Relaxed structures: P42/mnm TiO2(100) on Pnma PbCl2(101)

4 cells of TiO2(100) on 1 of PbCl2(101), with [010] along [010]; the film is strained by −0.2% and −1.4% in the plane and +1.1% along its normal. The learned potential PET-MAD placed the film on the substrate, for up to three pairs of terminations. DFT then relaxed up to 6 Å on each side of the interface, with the rest of the substrate held and the rest of the film rigid, and the same atoms of each slab alone.

The interface (32 Cl, 64 O, 16 Pb and 32 Ti atoms), relaxed in r2SCAN+rVV10:
144
Lattice="4.524 0 0 0 11.8001 0 0 0 56" pbc="T T F"
Cl 1.132 4.398 6.921
Cl 1.126 11.04 7.54
Pb 3.372 9.362 7.777
Cl 3.39 1.83 8.546
Pb 3.388 4.557 8.566
Cl 1.131 7.586 8.701
Pb 1.123 1.069 10.29
Cl 3.391 10.049 10.323
Cl 1.13 3.827 10.66
Cl 3.39 6.485 11.171
Pb 1.124 8.144 11.546
Cl 3.389 1.556 12.091
Cl 1.131 10.92 12.837
Pb 3.393 4.287 13.406
Cl 1.131 6.062 13.708
Cl 3.393 8.683 14.282
Cl 1.131 2.573 14.533
Pb 3.393 11.532 14.53
Cl 3.393 5.036 16.166
Pb 1.131 7.878 16.169
Cl 1.131 10.727 16.417
Cl 3.393 1.548 16.991
Pb 1.131 3.323 17.293
Cl 3.393 8.49 17.862
Cl 1.131 6.067 18.643
Pb 3.393 11.235 19.212
Cl 1.131 1.209 19.514
Cl 3.393 3.83 20.088
Pb 3.393 6.68 20.336
Cl 1.131 9.521 20.339
Cl 3.393 0.184 21.972
Pb 1.131 3.025 21.975
Cl 1.131 5.875 22.223
Cl 3.393 8.496 22.797
Pb 1.131 10.27 23.099
Cl 3.393 3.638 23.668
Cl 1.127 1.162 24.411
Pb 3.376 6.467 25.037
Cl 1.122 8.207 25.414
Cl 1.126 4.631 26.002
Cl 3.394 10.749 26.096
Pb 3.392 1.859 26.163
Cl 1.131 1.077 27.849
Cl 3.367 7.194 27.923
Pb 1.299 10.151 27.96
Pb 1.087 5.272 28.733
Cl 3.391 3.542 28.754
Cl 3.413 10.974 29.695
O 1.235 0.763 31.034
O 1.324 3.75 31.022
O 1.462 6.573 30.958
O 1.26 9.503 30.994
Ti 1.97 11.054 31.759
Ti 1.886 2.216 31.919
Ti 1.908 8.098 31.962
Ti 1.954 5.141 32.089
O 3.083 0.741 32.666
O 3.105 3.676 32.727
O 3.076 9.543 32.688
O 3.106 6.626 32.761
O 0.752 11.04 33.302
O 0.752 2.218 33.357
O 0.74 5.157 33.414
O 0.743 8.077 33.362
Ti 4.256 0.69 34.124
Ti 4.255 9.611 34.147
Ti 4.219 3.647 34.249
Ti 4.213 6.648 34.261
O 3.392 11.053 35.049
O 3.382 2.181 35.075
O 3.368 5.141 35.103
O 3.386 8.119 35.095
O 1.129 0.724 35.636
O 1.127 9.576 35.638
O 1.115 3.673 35.653
O 1.118 6.624 35.658
Ti 1.994 2.196 36.534
Ti 1.994 5.146 36.534
Ti 1.994 8.096 36.534
Ti 1.994 11.046 36.534
O 2.884 0.725 37.438
O 2.884 3.675 37.438
O 2.884 6.625 37.438
O 2.884 9.575 37.438
O 0.62 2.201 37.947
O 0.62 5.152 37.947
O 0.62 8.101 37.947
O 0.62 11.052 37.947
Ti 4.256 0.721 38.851
Ti 4.256 3.671 38.851
Ti 4.256 6.621 38.851
Ti 4.256 9.571 38.851
O 3.368 2.192 39.758
O 3.368 5.142 39.758
O 3.368 8.092 39.758
O 3.368 11.042 39.758
O 1.105 0.717 40.266
O 1.105 3.667 40.266
O 1.105 6.617 40.266
O 1.105 9.567 40.266
Ti 1.994 2.196 41.17
Ti 1.994 5.146 41.17
Ti 1.994 8.096 41.17
Ti 1.994 11.046 41.17
O 2.884 0.725 42.075
O 2.884 3.675 42.075
O 2.884 6.625 42.075
O 2.884 9.575 42.075
O 0.62 2.201 42.584
O 0.62 5.152 42.584
O 0.62 8.101 42.584
O 0.62 11.052 42.584
Ti 4.256 0.721 43.488
Ti 4.256 3.671 43.488
Ti 4.256 6.621 43.488
Ti 4.256 9.571 43.488
O 3.406 2.2 44.39
O 3.406 5.15 44.39
O 3.406 8.1 44.39
O 3.406 11.05 44.39
O 1.137 0.725 44.935
O 1.137 3.675 44.935
O 1.137 6.625 44.935
O 1.137 9.575 44.935
Ti 1.962 2.2 45.825
Ti 1.962 5.15 45.825
Ti 1.962 8.1 45.825
Ti 1.962 11.05 45.825
O 3.005 0.724 46.683
O 3.005 3.674 46.683
O 3.005 6.624 46.683
O 3.005 9.574 46.683
O 0.847 2.201 47.307
O 0.847 5.151 47.307
O 0.847 8.101 47.307
O 0.847 11.051 47.307
Ti 4.175 0.719 48.085
Ti 4.175 3.669 48.085
Ti 4.175 6.619 48.085
Ti 4.175 9.569 48.085
O 3.66 2.197 49.054
O 3.66 5.148 49.054
O 3.66 8.098 49.054
O 3.66 11.048 49.054

The strained slab of P42/mnm TiO2(100) alone (64 O and 32 Ti atoms), relaxed in r2SCAN+rVV10:
96
Lattice="4.524 0 0 0 11.8001 0 0 0 32" pbc="T T F"
O 1.381 0.736 6.959
O 1.381 3.686 6.959
O 1.381 6.636 6.959
O 1.381 9.586 6.959
Ti 1.899 2.21 7.926
Ti 1.899 5.16 7.926
Ti 1.899 8.11 7.926
Ti 1.899 11.06 7.926
O 3.09 0.737 8.707
O 3.09 3.687 8.707
O 3.09 6.637 8.707
O 3.09 9.587 8.707
O 0.732 2.211 9.336
O 0.732 5.162 9.336
O 0.732 8.111 9.336
O 0.732 11.062 9.336
Ti 4.215 0.736 10.185
Ti 4.215 3.686 10.185
Ti 4.215 6.636 10.185
Ti 4.215 9.586 10.185
O 3.377 2.212 11.075
O 3.377 5.162 11.075
O 3.377 8.111 11.075
O 3.377 11.062 11.075
O 1.117 0.737 11.628
O 1.117 3.687 11.628
O 1.117 6.637 11.628
O 1.117 9.587 11.628
Ti 1.98 2.208 12.522
Ti 1.98 5.158 12.522
Ti 1.98 8.108 12.522
Ti 1.98 11.058 12.522
O 2.87 0.737 13.426
O 2.87 3.687 13.426
O 2.87 6.637 13.426
O 2.87 9.587 13.426
O 0.607 2.214 13.935
O 0.607 5.164 13.935
O 0.607 8.114 13.935
O 0.607 11.064 13.935
Ti 4.242 0.733 14.839
Ti 4.242 3.683 14.839
Ti 4.242 6.633 14.839
Ti 4.242 9.583 14.839
O 3.355 2.205 15.746
O 3.355 5.155 15.746
O 3.355 8.105 15.746
O 3.355 11.055 15.746
O 1.092 0.729 16.254
O 1.092 3.679 16.254
O 1.092 6.629 16.254
O 1.092 9.579 16.254
Ti 1.98 2.208 17.158
Ti 1.98 5.158 17.158
Ti 1.98 8.108 17.158
Ti 1.98 11.058 17.158
O 2.87 0.737 18.063
O 2.87 3.687 18.063
O 2.87 6.637 18.063
O 2.87 9.587 18.063
O 0.607 2.214 18.572
O 0.607 5.164 18.572
O 0.607 8.114 18.572
O 0.607 11.064 18.572
Ti 4.242 0.733 19.476
Ti 4.242 3.683 19.476
Ti 4.242 6.633 19.476
Ti 4.242 9.583 19.476
O 3.393 2.212 20.378
O 3.393 5.162 20.378
O 3.393 8.112 20.378
O 3.393 11.062 20.378
O 1.123 0.737 20.923
O 1.123 3.687 20.923
O 1.123 6.637 20.923
O 1.123 9.587 20.923
Ti 1.948 2.212 21.813
Ti 1.948 5.162 21.813
Ti 1.948 8.112 21.813
Ti 1.948 11.062 21.813
O 2.992 0.736 22.671
O 2.992 3.686 22.671
O 2.992 6.636 22.671
O 2.992 9.586 22.671
O 0.834 2.213 23.294
O 0.834 5.163 23.294
O 0.834 8.114 23.294
O 0.834 11.064 23.294
Ti 4.161 0.731 24.073
Ti 4.161 3.681 24.073
Ti 4.161 6.631 24.073
Ti 4.161 9.581 24.073
O 3.647 2.21 25.042
O 3.647 5.16 25.042
O 3.647 8.11 25.042
O 3.647 11.06 25.042
